Relaxed structures: amorphous Hf76Si24 oxynitride with 23% N

A learned potential made each cell by melting and quenching, and DFT then relaxed it at 0 K.

A cell of the glass, with its volume free (Hf26N14O47Si8), relaxed in r2SCAN+rVV10:
95
Lattice="10.6245 0 0 0 10.6245 0 0 0 10.6245" pbc="T T T"
O 7.651 1.007 0.086
Hf 3.29 4.988 0.064
O 9.991 1.439 0.335
N 4.684 6.677 0.254
O 9.724 4.703 0.429
O 2.513 1.366 0.615
O 5.298 0.811 0.812
O 0.782 10.063 0.761
O 6.028 8.839 1.032
Hf 8.749 2.866 1.143
O 1.93 8.024 1.168
N 6.912 6.097 1.53
Si 5.68 7.299 1.525
O 8.914 9.891 1.45
Hf 0.892 1.358 1.794
O 4.137 3.489 1.755
O 10.177 6.988 1.855
N 2.204 5.237 2.02
Hf 6.88 10.602 1.989
Hf 3.968 1.282 2.204
O 10.526 3.052 2.214
Hf 0.079 5.149 2.19
Hf 0.059 8.81 2.374
O 7.749 1.894 2.525
Hf 2.892 7.161 2.654
Si 2.986 3.922 2.843
O 4.837 7.305 2.915
O 8.593 4.461 2.984
Si 7.223 5.429 3.008
O 2.3 2.417 3.073
O 0.712 0.046 3.299
O 3.396 10.247 3.301
N 5.563 1.12 3.409
O 6.084 4.451 3.743
N 6.871 9.353 3.669
N 1.649 8.128 3.86
O 0.347 5.498 4.222
O 7.702 6.382 4.223
O 9.756 8.455 4.206
N 3.34 4.493 4.407
Hf 7.007 2.03 4.569
Hf 5.135 10.058 4.603
O 8.864 1.325 4.743
Hf 1.938 10.059 4.893
Si 4.951 4.523 4.965
Hf 7.922 8.283 4.953
Hf 9.215 4.808 5.057
Hf 0.472 7.315 5.348
O 4.417 8.282 5.383
N 0.012 3.266 5.556
O 5.289 3.075 5.659
Si 9.998 1.713 5.824
O 3.538 0.349 5.879
O 7.845 3.635 5.912
Hf 1.84 4.07 5.916
O 0.506 0.526 5.953
N 6.312 0.525 5.966
O 5.09 5.737 6.01
O 9.304 6.486 6.182
Si 5.088 7.32 6.501
N 1.304 8.731 6.541
O 6.7 7.683 6.594
O 1.618 5.935 6.668
O 8.765 9.16 6.743
Hf 4.719 1.623 6.959
O 2.796 2.887 7.168
O 9.185 1.5 7.281
Hf 7.538 0.151 7.677
Hf 0.064 10.007 7.791
Hf 8.139 3.454 7.898
Hf 2.249 7.434 7.972
N 4.27 7.544 7.973
N 6.654 2.05 8.148
Hf 8.351 7.379 8.057
O 10.041 3.884 8.237
O 7.564 5.346 8.321
O 0.988 0.825 8.663
O 10.088 6.848 8.743
O 6.028 10.03 8.683
O 4.215 1.547 8.939
N 9.055 9.884 9.136
Hf 2.305 2.081 9.224
O 1.241 8.811 9.166
Hf 0.237 5.105 9.476
O 6.932 7.437 9.489
O 2.079 6.244 9.573
Hf 5.128 8.57 9.633
O 4.948 4.103 9.831
Hf 5.874 2.15 9.992
N 1.77 3.791 10.05
Hf 6.465 5.515 10.129
O 3.44 9.482 10.262
O 7.393 3.613 10.397
Si 9.046 0.06 10.601
Si 1.911 9.17 10.604

A cell of the glass, with its volume free (Hf26N14O47Si8), relaxed in r2SCAN+rVV10:
95
Lattice="10.5877 0 0 0 10.5877 0 0 0 10.5877" pbc="T T T"
O 2.693 7.934 0.029
O 3.794 2.541 0.261
Hf 7.62 4.236 0.338
Hf 9.967 0.465 0.666
O 2.728 4.719 0.69
O 5.789 5.52 0.744
O 9.495 3.511 0.76
O 8.254 6.168 0.888
N 5.31 0.333 1.196
O 8.011 0.613 1.331
Hf 1.907 2.818 1.282
O 0.353 6.868 1.319
N 7.206 8.61 1.276
O 9.957 9.128 1.302
Hf 3.777 9.324 1.476
Hf 2.049 6.041 2.03
Hf 8.905 7.642 2.025
O 0.847 4.299 2.212
O 7.556 3.437 2.282
O 2.144 9.917 2.39
N 0.199 1.542 2.484
O 3.526 7.406 2.546
Hf 6.706 10.232 2.652
Hf 9.836 3.285 2.798
O 2.818 1.985 2.854
O 4.912 9.431 3.197
O 3.014 4.708 3.55
O 1.111 6.618 3.734
Hf 1.576 0.512 3.8
Si 7.084 2.965 3.764
O 6.86 1.334 3.922
O 9.145 7.245 4.064
O 5.692 3.607 4.201
O 6.206 7.067 4.169
O 7.859 9.533 4.194
Hf 3.838 2.949 4.324
Hf 4.392 7.82 4.358
O 8.513 3.223 4.538
O 0.401 3.702 4.723
Si 0.063 7.443 4.682
N 0.584 9.026 4.969
O 3.219 1.123 5.117
Hf 1.813 5.177 5.125
O 10.486 0.884 5.375
O 3.252 9.22 5.411
Hf 7.345 7.889 5.506
Hf 7.335 0.323 5.734
N 3.297 6.603 5.843
N 5.948 9.405 5.994
N 3.102 3.774 6.072
N 0.491 6.605 6.105
Si 10.413 10.009 6.138
Hf 9.946 2.781 6.186
O 5.766 1.401 6.568
Hf 4.3 10.516 6.571
O 8.357 6.444 6.718
Hf 2.028 8.097 6.658
N 8.858 9.528 6.747
O 8.277 1.806 6.894
O 5.989 6.791 6.88
Hf 4.384 5.395 7.138
N 6.224 4.29 7.252
O 0.972 10.018 7.34
O 9.69 4.317 7.42
Si 2.626 2.892 7.454
Si 7.084 5.72 7.504
N 0.977 2.497 7.692
O 3.32 1.41 7.83
Hf 10.116 6.266 7.884
Hf 6.715 2.515 8.127
O 3.528 8.93 8.079
O 1.37 7.329 8.433
O 3.38 3.971 8.481
Si 8.683 9.309 8.463
Hf 1.671 0.669 8.932
O 7.18 8.714 8.922
N 4.416 6.356 9.049
O 9.582 8.001 8.971
O 7.55 5.838 9.088
O 5.632 0.954 9.275
O 8.321 3.13 9.252
Hf 10.308 3.452 9.331
Si 3.844 7.91 9.364
N 8.778 0.091 9.456
O 0.158 5.345 9.558
O 6.028 3.379 9.954
O 0.759 9.918 10.076
Hf 4.392 4.547 10.215
O 3.224 0.126 10.282
N 0.845 1.935 10.338
Hf 0.644 7.976 10.268
Hf 6.594 7.143 10.44
O 5.022 8.585 10.351
Hf 6.946 10.248 10.357
Si 4.517 1.116 10.531

A cell of the glass, with its volume free (Hf26N14O47Si8), relaxed in r2SCAN+rVV10:
95
Lattice="10.6507 0 0 0 10.6507 0 0 0 10.6507" pbc="T T T"
O 3.742 1.897 0.219
O 2.553 10.228 0.178
N 3.75 4.685 0.39
Hf 6.556 9.666 0.454
O 8.719 2.186 0.69
O 1.338 3.823 1.221
O 2.904 7.233 1.181
O 7.964 6.374 1.317
O 6.346 3.265 1.366
O 10.509 9.536 1.452
Hf 3.22 0.657 1.753
Si 7.574 2.241 1.824
O 9.604 4.213 1.825
O 0.122 6.567 1.78
O 5.366 6.913 1.92
N 4.866 9.901 1.946
Hf 2.622 5.304 2.027
Si 9.346 5.81 1.99
N 7.118 0.613 2.073
O 7.677 8.772 2.47
Hf 0.875 8.145 2.844
Hf 9.004 10.286 2.81
O 1.889 1.672 2.898
O 4.763 1.725 2.887
Hf 4.09 8.162 2.895
Si 5.673 0.306 3.036
Hf 0.389 3.193 2.952
O 2.334 9.676 2.988
O 4.121 4.665 3.133
Hf 6.911 7.085 3.239
N 10.083 1.384 3.363
O 7.62 2.794 3.415
Hf 5.572 3.529 3.522
O 8.758 5.998 3.49
O 2.525 6.936 3.594
O 1.653 4.482 3.785
N 10.419 9.464 4.075
O 5.424 7.897 4.268
Hf 1.105 0.448 4.396
O 6.544 5.303 4.467
O 9.91 3.883 4.648
N 0.19 7.071 4.619
O 8.057 0.164 4.692
N 5.29 10.638 4.684
Hf 8.965 2.086 4.995
Hf 1.672 5.898 5.211
O 2.953 1.539 5.317
Si 9.956 8.373 5.308
O 8.462 7.645 5.412
Hf 9.147 5.634 5.476
Si 3.888 0.171 5.6
N 5.434 3.296 5.642
O 2.649 9.769 5.661
O 0.164 1.476 5.941
Si 6.258 4.766 6.004
Hf 6.764 0.204 6.238
O 2.959 4.661 6.535
O 2.812 7.143 6.456
Hf 3.811 2.808 6.641
N 7.792 4.497 6.697
N 8.013 1.706 6.836
O 0.138 5.657 6.764
O 5.299 5.824 6.817
N 10.452 9.042 6.759
O 4.582 0.658 7.069
Si 3.733 6.009 7.199
O 7.202 9.415 7.404
Hf 1.846 8.917 7.49
Si 7.914 3.124 7.76
Hf 0.024 1.335 8.048
N 1.764 0.188 8.229
Hf 8.932 8.968 8.171
O 8.696 6.955 8.273
O 9.403 3.114 8.505
O 3.887 3.014 8.636
O 3.614 8.938 8.581
O 3.489 6.159 8.746
Hf 10.624 6.243 8.728
O 6.749 3.067 8.875
O 9.695 10.636 9.106
Hf 3.746 0.111 9.151
N 0.652 8.16 9.206
O 1.029 4.677 9.361
O 5.675 0.181 9.854
N 0.759 2.015 9.91
O 6.041 5.428 9.944
Hf 7.602 6.734 10.022
Hf 2.357 3.35 10.075
O 9.324 5.43 10.102
Hf 5.371 3.522 10.24
O 8.208 8.746 10.196
O 5.861 7.962 10.269
Hf 0.628 9.922 10.259
Hf 10.021 3.489 10.453
Hf 4.341 6.646 10.475

A cell of the glass, with its volume free (Hf26N14O49Si9), relaxed in r2SCAN+rVV10:
98
Lattice="10.6886 0 0 0 10.6886 0 0 0 10.6886" pbc="T T T"
Hf 3.902 1.102 0.019
O 3.245 6.232 0.134
Si 5.236 9.193 0.113
Hf 6.942 0.841 0.241
O 0.601 5.424 0.284
O 0.963 10.601 0.274
O 5.504 7.559 0.381
Hf 6.933 4.377 0.47
O 2.558 2.635 0.865
Hf 10.61 8.853 0.869
N 5.3 2.269 1.246
O 10.302 2.405 1.235
Si 4.382 6.615 1.203
N 5.529 10.378 1.244
O 8.619 8.117 1.35
O 5.145 5.21 1.619
O 3.094 0.414 1.827
Hf 1.239 1.164 1.939
Si 0.69 5.785 1.85
O 8.031 0.945 2.001
Hf 3.953 3.509 2.019
O 7.724 3.922 2.229
N 0.741 7.469 2.182
O 10.312 10.441 2.296
O 3.853 7.419 2.487
O 10.353 4.837 2.715
O 2.06 5.285 2.76
Hf 4.839 0.616 2.906
Hf 9.251 3.033 2.918
O 6.445 7.972 2.925
Si 8.051 7.965 2.887
Si 8.927 0.133 3.118
O 1.006 2.7 3.413
O 8.528 6.604 3.587
Hf 2.227 7.27 3.725
O 8.509 9.338 3.672
N 4.117 2.388 3.814
O 1.548 0.435 3.88
O 3.708 9.658 3.884
O 6.141 10.541 4.278
N 8.911 1.343 4.353
Hf 0.893 4.468 4.472
Hf 5.382 8.55 4.491
Si 2.328 9.988 4.729
O 9.399 4.1 4.894
O 6.378 4.581 4.904
Hf 2.291 2.052 4.993
O 2.901 4.258 5.04
O 0.901 6.285 5.13
N 1.475 8.663 5.098
Hf 7.997 5.65 5.209
O 3.946 7.232 5.193
Hf 4.778 3.574 5.485
O 6.757 7.406 5.641
Hf 7.463 0.645 5.695
O 2.816 0.298 5.913
N 0.857 2.963 6.213
O 9.149 7.244 6.199
O 5.805 1.783 6.357
O 5.147 9.399 6.468
Hf 0.451 7.647 6.603
Si 7.817 8.092 6.715
N 8.14 9.722 6.715
O 3.407 2.44 6.805
Hf 9.579 3.093 6.756
Hf 3.952 7.808 7.121
O 8.462 4.809 7.299
N 8.29 1.673 7.439
O 5.269 4.17 7.402
Hf 4.255 0.534 7.469
O 2.113 7.047 7.607
O 0.317 9.423 7.671
O 3.162 9.459 7.887
Hf 1.766 2.789 8.109
O 7.402 7.517 8.147
Hf 6.544 2.673 8.322
Hf 9.313 10.414 8.266
O 10.479 6.361 8.399
O 4.645 6.488 8.415
O 0.177 1.162 8.613
Si 4.472 4.906 8.638
N 10.326 3.743 8.701
O 2.848 4.504 8.703
Si 9.336 5.218 8.748
N 2.771 1.174 8.939
N 5.514 1.175 9.138
Hf 1.699 10.045 9.113
Hf 1.681 6.324 9.544
O 9.416 8.767 9.718
O 5.376 4.217 9.787
O 6.619 9.445 9.924
Hf 9.67 2.268 10.046
O 8.769 0.45 10.074
N 7.668 2.781 10.135
N 8.245 5.603 10.056
Hf 7.791 7.705 10.055
O 1.296 8.205 10.098
O 3.767 9.638 10.274

A cell of the glass, with its volume free (Hf28N16O50Si9), relaxed in r2SCAN+rVV10:
103
Lattice="10.8003 0 0 0 10.8003 0 0 0 10.8003" pbc="T T T"
O 1.534 0.033 0.018
Hf 7.127 10.421 0.01
Hf 9.503 1.893 0.26
Hf 0.841 6.682 0.449
O 5.125 0.125 0.636
O 8.768 9.075 0.701
O 7.609 1.44 0.923
Hf 6.618 3.299 0.935
O 10.691 3.407 1.035
N 2.76 2.103 1.221
Si 6.316 7.707 1.445
O 2.577 7.009 1.468
N 0.467 8.539 1.582
O 10.391 0.523 1.75
O 5.744 5.02 1.73
O 6.541 9.313 1.71
O 2.974 9.7 1.754
N 10.431 5.95 2.019
O 7.622 6.892 1.985
Hf 1.693 0.578 2.122
O 8.2 4.167 2.073
Si 9.849 4.342 2.117
O 5.455 2.418 2.256
Hf 3.945 5.795 2.269
O 5.007 7.613 2.42
Hf 9.416 7.977 2.37
Si 3.861 2.376 2.538
Hf 4.695 9.974 2.587
O 3.404 3.924 3
Hf 2.016 8.245 3.117
N 3.629 0.899 3.447
Hf 6.972 5.436 3.479
O 10.17 3.955 3.641
O 0.83 1.771 3.818
O 2.532 6.172 3.812
O 1.354 10.14 3.823
Hf 10.044 0.074 3.935
N 8.84 9.253 3.867
O 8.647 1.409 4.197
Hf 0.491 5.585 4.175
O 5.061 5.793 4.186
N 0.408 7.668 4.362
N 3.815 8.983 4.367
N 7.444 6.994 4.68
O 4.517 2.988 5.096
O 7.54 4.331 5.091
Hf 3.506 4.703 5.109
Si 1.065 2.499 5.243
Si 8.013 8.551 5.195
Hf 2.928 10.704 5.154
N 1.547 4.126 5.383
Hf 5.218 7.664 5.516
Hf 8.44 2.571 5.676
O 9.972 5.555 5.702
N 6.586 9.294 5.779
O 10.553 10.385 5.872
O 1.77 1.376 6.234
O 10.489 2.661 6.18
Hf 0.302 8.352 6.248
O 4.483 0.625 6.427
Si 4.953 2.197 6.401
O 6.568 2.055 6.532
Hf 8.042 5.885 6.495
O 3.548 6.105 6.51
N 9.006 8.011 6.594
O 2.168 9.304 6.827
O 6.169 6.415 6.888
Hf 0.177 4.612 7.203
O 0.917 6.585 7.297
N 8.758 1.274 7.361
N 4.69 8.394 7.511
Hf 5.897 10.1 7.542
Hf 10.64 0.778 7.604
O 4.372 3.136 7.609
O 8.957 4.146 7.574
O 6.63 4.09 8.138
Si 3.181 8.97 8.095
O 1.851 4.179 8.199
Hf 2.668 6.019 8.347
Hf 7.465 2.212 8.542
O 10.58 9.718 8.477
Hf 8.961 8.252 8.647
Si 5.157 3.986 8.762
N 8.126 6.313 8.806
Hf 6.051 7.134 8.806
O 3.71 10.304 8.83
O 4.578 5.491 9.01
N 7.088 9.005 8.951
O 6.308 0.717 9.095
O 2.541 7.882 9.127
Si 8.84 4.771 9.192
O 0.049 2.071 9.388
O 2.863 2.189 9.362
O 10.469 4.956 9.386
O 9.033 0.254 10.017
O 10.503 7.739 9.982
Hf 1.527 3.335 10.138
N 8.281 3.445 10.144
O 5.346 3.209 10.177
Hf 3.446 0.702 10.429
O 2.134 5.273 10.456
O 5.842 7.285 10.785
Hf 10.637 9.699 10.752

A cell of the glass, with its volume free (Hf27N14O49Si8), relaxed in r2SCAN+rVV10:
98
Lattice="10.6329 0 0 0 10.6329 0 0 0 10.6329" pbc="T T T"
O 8.464 1.007 0.112
Hf 2.53 2.313 0.095
O 4.107 8.889 0.146
O 3.36 5.889 0.235
N 9.52 9.06 0.529
Hf 7.738 3.005 0.579
Hf 7.557 9.566 0.876
O 9.64 3.37 1.111
Si 6.295 6.191 1.106
O 6.878 7.704 1.243
Hf 10.482 0.438 1.386
O 7.36 4.983 1.512
Hf 4.082 10.468 1.634
O 3.127 3.396 1.707
Hf 10.396 7.697 1.72
O 2.385 0.856 1.755
O 10.293 5.623 1.785
O 1.861 7.238 1.824
O 6.107 10.594 1.938
Hf 3.073 5.424 2.132
N 6.643 2.611 2.29
N 5.138 5.854 2.347
O 0.732 9.407 2.464
O 8.667 10.52 2.521
N 0.236 1.914 2.924
O 4.027 8.952 2.974
Si 6.123 1.214 3.057
O 4.463 1.29 3.145
Hf 10.329 4.032 3.111
O 8.96 7.965 3.168
Hf 2.574 2.336 3.421
Hf 6.589 4.332 3.468
N 1.762 4.344 3.605
Hf 2.214 8.48 3.564
O 8.517 3.871 3.944
O 3.111 6.617 3.884
O 7.196 6.246 4.171
Hf 5.189 7.125 4.154
Hf 8.254 9.859 4.343
O 6.826 0.666 4.407
Si 8.66 6.928 4.401
Si 0.116 1.455 4.555
O 9.931 5.909 4.585
O 6.369 8.738 4.595
O 1.66 1.037 4.873
O 4.918 5.142 4.954
O 9.653 0.425 5.13
Hf 2.766 5.045 5.249
N 3.448 2.934 5.3
O 10.462 2.932 5.28
O 1.559 8.838 5.295
O 6.698 3.154 5.357
O 3.944 10.39 5.61
N 8.82 7.988 5.716
O 4.166 7.798 5.868
Hf 8.622 3.25 6.027
O 1.56 6.333 6.091
Hf 5.419 9.341 6.334
Hf 5.096 3.465 6.416
Hf 3.014 1.207 6.503
Hf 10.3 6.438 6.659
O 8.443 5.034 6.827
Hf 2.417 8.485 7.043
O 7.41 9.862 7.01
Si 7.912 8.239 7.129
O 6.46 7.494 7.226
N 4.879 1.727 7.541
O 2.923 4.57 7.481
O 1.776 10.523 7.493
O 8.951 2.013 7.639
O 1.478 2.495 7.61
O 0.54 8 7.579
O 5.665 4.864 7.773
O 0.183 4.905 7.948
O 4.277 9.389 8.118
Si 1.529 4.018 8.243
N 8.738 7.348 8.345
Hf 0.315 0.976 8.394
Hf 7.366 5.777 8.446
O 3.025 7.046 8.588
O 9.478 10.238 8.556
Hf 7.742 0.642 8.765
Hf 4.141 5.279 9.111
Si 4.963 2.046 9.227
Hf 10.207 8.501 9.296
O 6.598 2.274 9.554
Si 4.822 9.851 9.585
N 4.062 3.354 9.71
O 8.414 4.55 9.698
O 1.44 9.199 9.746
N 6.515 9.879 9.703
N 1.438 3.976 9.935
O 5.962 5.97 10.11
N 4.237 0.759 10.186
N 0.709 1.246 10.298
O 0.354 6.845 10.345
Hf 10.313 4.861 10.439
Hf 2.451 7.679 10.389
